Relaxed point defects in ErPdAl (Pnma)

Each is one defect in a periodic cell, named by the atoms that it adds and removes. Nearby atoms may have rearranged, and its site needn't be the most stable one. Unless it was free, the lattice is the bulk crystal's, which may come from another functional.

One interstitial H atom (Al8Er8HPd8), relaxed in r2SCAN with the lattice free:
25
Lattice="6.8276 4.3629 0.0976 -13.6553 0 -0.1952 -6.7172 -8.7259 7.6971" pbc="T T T"
Al -4.385 3.264 0.333
Al 2.4 3.264 0.493
Pd -1.786 3.264 0.785
Pd 4.928 3.264 0.931
Er -6.604 1.109 1.249
Er 0.224 1.056 1.346
Er -3.156 1.137 2.422
Er 3.672 1.027 2.519
Pd -12.033 -1.099 2.805
Pd -5.166 -1.099 2.854
H -10.282 -1.099 3.084
Al -7.719 -1.099 3.243
Al -0.905 -1.099 3.3
Al -12.632 -3.291 4.124
Al -5.804 -3.27 4.222
Pd -8.342 -3.288 4.652
Pd -1.514 -3.273 4.749
Er -17.167 -5.462 5.111
Er -10.379 -5.462 5.083
Er -13.821 -5.462 6.12
Er -6.956 -5.462 6.18
Pd -11.754 -3.293 6.619
Pd -4.926 -3.268 6.717
Al -16.027 -7.663 7.042
Al -9.199 -7.624 7.14
